Relaxed structures from a DFT study of the reaction SiH2Cl2(g) → SiH2Cl* + Cl* (dissociative adsorption; SiH2Cl goes to the Si atom and Cl to the Sb atom) at the two atoms of one dimer (bare Si and bare Sb) on otherwise H-covered Si(001)-2×1

They can include metastable forms and reference structures, such as a clean host or a free molecule. Learned potentials proposed many of the starting structures, and made any amorphous part.

A slab (Cl2H48SbSi112, net moment 1 μB), relaxed in r2SCAN+rVV10 with the first 64 atoms held:
163
Lattice="15.3748 0 0 0 15.3748 0 0 0 27.5" pbc="T T F"
H 1.922 0.789 6
H 5.766 0.789 6
H 9.609 0.789 6
H 13.453 0.789 6
H 1.922 3.055 6
H 5.766 3.055 6
H 9.609 3.055 6
H 13.453 3.055 6
H 1.922 4.633 6
H 5.766 4.633 6
H 9.609 4.633 6
H 13.453 4.633 6
H 1.922 6.899 6
H 5.766 6.899 6
H 9.609 6.899 6
H 13.453 6.899 6
H 1.922 8.476 6
H 5.766 8.476 6
H 9.609 8.476 6
H 13.453 8.476 6
H 1.922 10.742 6
H 5.766 10.742 6
H 9.609 10.742 6
H 13.453 10.742 6
H 1.922 12.32 6
H 5.766 12.32 6
H 9.609 12.32 6
H 13.453 12.32 6
H 1.922 14.586 6
H 5.766 14.586 6
H 9.609 14.586 6
H 13.453 14.586 6
Si 1.922 1.922 6.968
Si 5.766 1.922 6.968
Si 9.609 1.922 6.968
Si 13.453 1.922 6.968
Si 1.922 5.766 6.968
Si 5.766 5.766 6.968
Si 9.609 5.766 6.968
Si 13.453 5.766 6.968
Si 1.922 9.609 6.968
Si 5.766 9.609 6.968
Si 9.609 9.609 6.968
Si 13.453 9.609 6.968
Si 1.922 13.453 6.968
Si 5.766 13.453 6.968
Si 9.609 13.453 6.968
Si 13.453 13.453 6.968
Si 0 1.922 8.327
Si 3.844 1.922 8.327
Si 7.687 1.922 8.327
Si 11.531 1.922 8.327
Si 0 5.766 8.327
Si 3.844 5.766 8.327
Si 7.687 5.766 8.327
Si 11.531 5.766 8.327
Si 0 9.609 8.327
Si 3.844 9.609 8.327
Si 7.687 9.609 8.327
Si 11.531 9.609 8.327
Si 0 13.453 8.327
Si 3.844 13.453 8.327
Si 7.687 13.453 8.327
Si 11.531 13.453 8.327
Si 3.874 0 9.682
Si 7.652 0 9.681
Si 11.562 0 9.685
Si 15.342 0 9.683
Si 3.87 3.842 9.68
Si 7.651 3.842 9.68
Si 11.561 3.845 9.683
Si 15.347 3.842 9.679
Si 3.876 7.687 9.683
Si 7.658 7.688 9.687
Si 11.564 7.687 9.685
Si 15.345 7.688 9.686
Si 3.874 11.533 9.679
Si 7.655 11.532 9.682
Si 11.562 11.53 9.683
Si 15.349 11.534 9.678
Si 1.921 0.002 10.956
Si 1.92 3.844 10.958
Si 9.605 3.828 10.953
Si 1.923 7.687 10.96
Si 9.612 7.686 10.966
Si 1.924 11.536 10.954
Si 9.61 11.541 10.958
Si 9.603 15.373 10.953
Si 5.764 0 11.119
Si 13.456 0.002 11.122
Si 5.759 3.832 11.112
Si 13.455 3.832 11.113
Si 5.769 7.687 11.122
Si 13.453 7.688 11.125
Si 5.762 11.543 11.112
Si 13.456 11.545 11.111
Si 1.92 1.922 12.271
Si 9.602 1.913 12.263
Si 1.922 5.765 12.274
Si 9.595 5.754 12.251
Si 1.93 9.614 12.265
Si 9.603 9.614 12.259
Si 1.922 13.456 12.27
Si 9.604 13.459 12.264
Si 5.76 1.917 12.519
Si 13.454 1.92 12.525
Si 5.748 5.753 12.501
Si 13.491 5.75 12.507
Si 5.753 9.621 12.503
Si 13.494 9.628 12.502
Si 5.763 13.457 12.519
Si 13.456 13.457 12.523
Si 11.415 1.893 13.748
Si 11.441 5.573 13.677
Si 7.777 5.713 13.735
Si 7.78 9.658 13.739
Si 11.454 9.802 13.686
Si 11.417 13.485 13.747
Si 0.109 1.922 13.767
Si 3.733 1.921 13.762
Si 7.79 1.906 13.753
Si 0.121 5.765 13.783
Si 3.735 5.761 13.765
Si 0.128 9.617 13.768
Si 3.739 9.617 13.763
Si 0.111 13.457 13.763
Si 3.735 13.457 13.762
Si 7.795 13.466 13.755
Si 8.201 7.683 14.904
Si 0.719 0.002 14.984
Si 3.126 0.001 14.982
Si 8.401 -0.001 14.976
Si 10.801 0 14.975
Si 0.723 3.838 14.992
Si 3.13 3.84 14.985
Si 8.393 3.816 14.978
Si 10.792 3.767 14.989
Si 0.737 7.697 14.984
Si 3.143 7.691 14.976
Sb 10.829 7.679 15.04
Si 0.725 11.54 14.985
Si 3.133 11.537 14.983
Si 8.4 11.558 14.981
Si 10.8 11.611 14.991
H 0.183 -0.001 16.378
H 3.662 0.001 16.376
H 7.854 -0.001 16.366
H 11.351 -0.001 16.363
H 0.19 3.837 16.388
H 3.669 3.842 16.378
H 7.851 3.838 16.368
H 11.357 3.816 16.37
H 0.226 7.719 16.384
H 3.67 7.692 16.372
H 0.187 11.531 16.378
H 3.669 11.534 16.376
H 7.86 11.535 16.372
H 11.374 11.559 16.37
Cl 7.413 7.685 16.835
Cl 13.214 6.188 17.505
Si 11.614 7.47 17.475
H 12.037 8.793 17.98
H 10.519 6.902 18.288

A slab (Cl2H48SbSi112, net moment 1 μB), relaxed in r2SCAN+rVV10 with the first 64 atoms held:
163
Lattice="15.3748 0 0 0 15.3748 0 0 0 27.5" pbc="T T F"
H 1.922 0.789 6
H 5.766 0.789 6
H 9.609 0.789 6
H 13.453 0.789 6
H 1.922 3.055 6
H 5.766 3.055 6
H 9.609 3.055 6
H 13.453 3.055 6
H 1.922 4.633 6
H 5.766 4.633 6
H 9.609 4.633 6
H 13.453 4.633 6
H 1.922 6.899 6
H 5.766 6.899 6
H 9.609 6.899 6
H 13.453 6.899 6
H 1.922 8.476 6
H 5.766 8.476 6
H 9.609 8.476 6
H 13.453 8.476 6
H 1.922 10.742 6
H 5.766 10.742 6
H 9.609 10.742 6
H 13.453 10.742 6
H 1.922 12.32 6
H 5.766 12.32 6
H 9.609 12.32 6
H 13.453 12.32 6
H 1.922 14.586 6
H 5.766 14.586 6
H 9.609 14.586 6
H 13.453 14.586 6
Si 1.922 1.922 6.968
Si 5.766 1.922 6.968
Si 9.609 1.922 6.968
Si 13.453 1.922 6.968
Si 1.922 5.766 6.968
Si 5.766 5.766 6.968
Si 9.609 5.766 6.968
Si 13.453 5.766 6.968
Si 1.922 9.609 6.968
Si 5.766 9.609 6.968
Si 9.609 9.609 6.968
Si 13.453 9.609 6.968
Si 1.922 13.453 6.968
Si 5.766 13.453 6.968
Si 9.609 13.453 6.968
Si 13.453 13.453 6.968
Si 0 1.922 8.327
Si 3.844 1.922 8.327
Si 7.687 1.922 8.327
Si 11.531 1.922 8.327
Si 0 5.766 8.327
Si 3.844 5.766 8.327
Si 7.687 5.766 8.327
Si 11.531 5.766 8.327
Si 0 9.609 8.327
Si 3.844 9.609 8.327
Si 7.687 9.609 8.327
Si 11.531 9.609 8.327
Si 0 13.453 8.327
Si 3.844 13.453 8.327
Si 7.687 13.453 8.327
Si 11.531 13.453 8.327
Si 3.876 0 9.683
Si 7.651 0 9.68
Si 11.562 0 9.685
Si 15.343 0 9.682
Si 3.873 3.842 9.68
Si 7.652 3.843 9.682
Si 11.56 3.845 9.683
Si 15.348 3.842 9.679
Si 3.878 7.687 9.683
Si 7.658 7.687 9.688
Si 11.564 7.687 9.684
Si 15.345 7.687 9.685
Si 3.873 11.533 9.679
Si 7.651 11.533 9.681
Si 11.561 11.53 9.682
Si 15.348 11.533 9.678
Si 1.921 0 10.955
Si 9.602 0 10.952
Si 1.923 3.841 10.956
Si 9.607 3.832 10.957
Si 1.924 7.687 10.959
Si 9.612 7.685 10.966
Si 1.922 11.534 10.956
Si 9.607 11.544 10.954
Si 5.765 0.001 11.121
Si 13.456 0 11.119
Si 5.76 3.833 11.115
Si 13.454 3.831 11.111
Si 5.77 7.686 11.124
Si 13.453 7.688 11.123
Si 5.759 11.543 11.113
Si 13.455 11.545 11.11
Si 1.922 1.92 12.269
Si 9.601 1.914 12.262
Si 1.928 5.763 12.268
Si 9.599 5.758 12.26
Si 1.927 9.611 12.268
Si 9.597 9.617 12.251
Si 1.922 13.454 12.269
Si 9.603 13.46 12.263
Si 5.763 1.918 12.522
Si 13.456 1.918 12.52
Si 13.491 5.749 12.502
Si 5.751 5.753 12.507
Si 5.748 9.621 12.504
Si 13.491 9.627 12.5
Si 5.762 13.457 12.52
Si 13.456 13.456 12.521
Si 11.417 1.89 13.74
Si 11.45 5.573 13.686
Si 7.78 5.715 13.745
Si 7.779 9.659 13.734
Si 11.447 9.797 13.677
Si 11.417 13.483 13.745
Si 0.11 1.919 13.763
Si 3.733 1.919 13.762
Si 7.795 1.911 13.757
Si 0.123 5.759 13.77
Si 3.734 5.761 13.768
Si 0.123 9.615 13.77
Si 3.733 9.613 13.767
Si 0.11 13.456 13.762
Si 3.734 13.455 13.762
Si 7.795 13.467 13.754
Si 8.197 7.691 14.906
Si 0.718 0 14.982
Si 3.126 0 14.982
Si 8.404 0 14.976
Si 10.804 0 14.972
Si 0.722 3.835 14.986
Si 3.129 3.838 14.985
Si 8.405 3.817 14.987
Si 10.806 3.76 14.992
Si 0.723 7.687 14.979
Si 3.133 7.687 14.982
Sb 10.827 7.689 15.045
Si 0.724 11.539 14.984
Si 3.131 11.536 14.983
Si 8.399 11.558 14.979
Si 10.799 11.608 14.985
H 3.66 -0.001 16.376
H 7.86 -0.001 16.367
H 11.356 0.002 16.359
H 0.183 3.843 16.379
H 3.665 3.841 16.378
H 7.866 3.836 16.379
H 11.395 3.796 16.362
H 0.188 7.685 16.374
H 3.658 7.688 16.379
H 0.188 11.534 16.379
H 3.666 11.534 16.377
H 7.861 11.533 16.37
H 11.377 11.551 16.363
H 0.181 15.373 16.376
Cl 7.408 7.713 16.834
Si 11.47 7.766 17.527
H 12.945 7.755 17.65
H 10.887 8.989 18.12
Cl 10.696 6.12 18.461

A slab (Cl2H48SbSi112, net moment 1 μB), relaxed in r2SCAN+rVV10 with the first 64 atoms held:
163
Lattice="15.3748 0 0 0 15.3748 0 0 0 27.5" pbc="T T F"
H 1.922 0.789 6
H 5.766 0.789 6
H 9.609 0.789 6
H 13.453 0.789 6
H 1.922 3.055 6
H 5.766 3.055 6
H 9.609 3.055 6
H 13.453 3.055 6
H 1.922 4.633 6
H 5.766 4.633 6
H 9.609 4.633 6
H 13.453 4.633 6
H 1.922 6.899 6
H 5.766 6.899 6
H 9.609 6.899 6
H 13.453 6.899 6
H 1.922 8.476 6
H 5.766 8.476 6
H 9.609 8.476 6
H 13.453 8.476 6
H 1.922 10.742 6
H 5.766 10.742 6
H 9.609 10.742 6
H 13.453 10.742 6
H 1.922 12.32 6
H 5.766 12.32 6
H 9.609 12.32 6
H 13.453 12.32 6
H 1.922 14.586 6
H 5.766 14.586 6
H 9.609 14.586 6
H 13.453 14.586 6
Si 1.922 1.922 6.968
Si 5.766 1.922 6.968
Si 9.609 1.922 6.968
Si 13.453 1.922 6.968
Si 1.922 5.766 6.968
Si 5.766 5.766 6.968
Si 9.609 5.766 6.968
Si 13.453 5.766 6.968
Si 1.922 9.609 6.968
Si 5.766 9.609 6.968
Si 9.609 9.609 6.968
Si 13.453 9.609 6.968
Si 1.922 13.453 6.968
Si 5.766 13.453 6.968
Si 9.609 13.453 6.968
Si 13.453 13.453 6.968
Si 0 1.922 8.327
Si 3.844 1.922 8.327
Si 7.687 1.922 8.327
Si 11.531 1.922 8.327
Si 0 5.766 8.327
Si 3.844 5.766 8.327
Si 7.687 5.766 8.327
Si 11.531 5.766 8.327
Si 0 9.609 8.327
Si 3.844 9.609 8.327
Si 7.687 9.609 8.327
Si 11.531 9.609 8.327
Si 0 13.453 8.327
Si 3.844 13.453 8.327
Si 7.687 13.453 8.327
Si 11.531 13.453 8.327
Si 3.875 0 9.683
Si 7.653 0 9.681
Si 11.562 0 9.686
Si 15.342 0 9.683
Si 3.873 3.841 9.679
Si 7.655 3.843 9.682
Si 11.562 3.844 9.683
Si 15.347 3.841 9.679
Si 3.876 7.687 9.683
Si 7.658 7.687 9.687
Si 11.564 7.687 9.685
Si 15.344 7.687 9.686
Si 3.871 11.533 9.679
Si 7.651 11.533 9.679
Si 11.562 11.53 9.683
Si 15.347 11.534 9.678
Si 1.921 -0.001 10.956
Si 9.603 0.001 10.955
Si 1.923 3.84 10.955
Si 9.611 3.833 10.958
Si 1.923 7.687 10.959
Si 9.612 7.688 10.966
Si 1.921 11.532 10.956
Si 9.607 11.545 10.953
Si 5.765 -0.001 11.12
Si 13.455 0 11.123
Si 5.76 3.831 11.11
Si 13.455 3.831 11.114
Si 5.769 7.687 11.121
Si 13.453 7.688 11.127
Si 5.758 11.544 11.11
Si 13.455 11.543 11.113
Si 1.921 1.919 12.27
Si 9.605 1.916 12.267
Si 1.928 5.762 12.267
Si 9.602 5.759 12.259
Si 1.923 9.611 12.27
Si 9.595 9.621 12.253
Si 1.921 13.453 12.271
Si 9.604 13.459 12.265
Si 5.762 1.917 12.52
Si 13.455 1.919 12.525
Si 13.492 5.749 12.506
Si 5.75 5.751 12.499
Si 5.747 9.623 12.5
Si 13.491 9.626 12.506
Si 5.762 13.457 12.52
Si 13.455 13.455 12.524
Si 11.45 5.567 13.689
Si 7.778 5.712 13.734
Si 7.774 9.662 13.734
Si 11.444 9.805 13.678
Si 0.111 1.918 13.766
Si 3.734 1.918 13.762
Si 7.793 1.909 13.756
Si 11.418 1.891 13.752
Si 0.128 5.76 13.772
Si 3.738 5.758 13.762
Si 0.123 9.611 13.779
Si 3.735 9.615 13.763
Si 0.11 13.453 13.765
Si 3.734 13.454 13.762
Si 7.793 13.466 13.755
Si 11.416 13.481 13.75
Si 8.209 7.687 14.889
Si 0.719 -0.001 14.984
Si 3.126 -0.001 14.982
Si 8.401 -0.001 14.977
Si 0.725 3.835 14.987
Si 3.133 3.838 14.983
Si 8.397 3.819 14.982
Si 10.798 3.764 14.998
Si 0.739 7.684 14.982
Si 3.145 7.686 14.974
Sb 10.832 7.694 15.046
Si 0.723 11.537 14.99
Si 3.13 11.535 14.985
Si 8.397 11.557 14.981
Si 10.797 11.607 14.993
Si 10.801 15.372 14.977
H 3.662 0 16.376
H 7.855 -0.001 16.367
H 0.188 3.842 16.381
H 3.67 3.841 16.376
H 7.855 3.843 16.372
H 11.372 3.819 16.376
H 0.232 7.671 16.384
H 3.673 7.686 16.37
H 0.187 11.533 16.384
H 3.669 11.532 16.377
H 7.856 11.533 16.372
H 11.373 11.546 16.371
H 0.183 15.373 16.378
H 11.35 15.371 16.366
Cl 7.45 7.68 16.838
Si 11.212 7.911 17.573
Cl 13.167 8.407 17.931
H 10.341 9.002 18.058
H 10.897 6.623 18.227
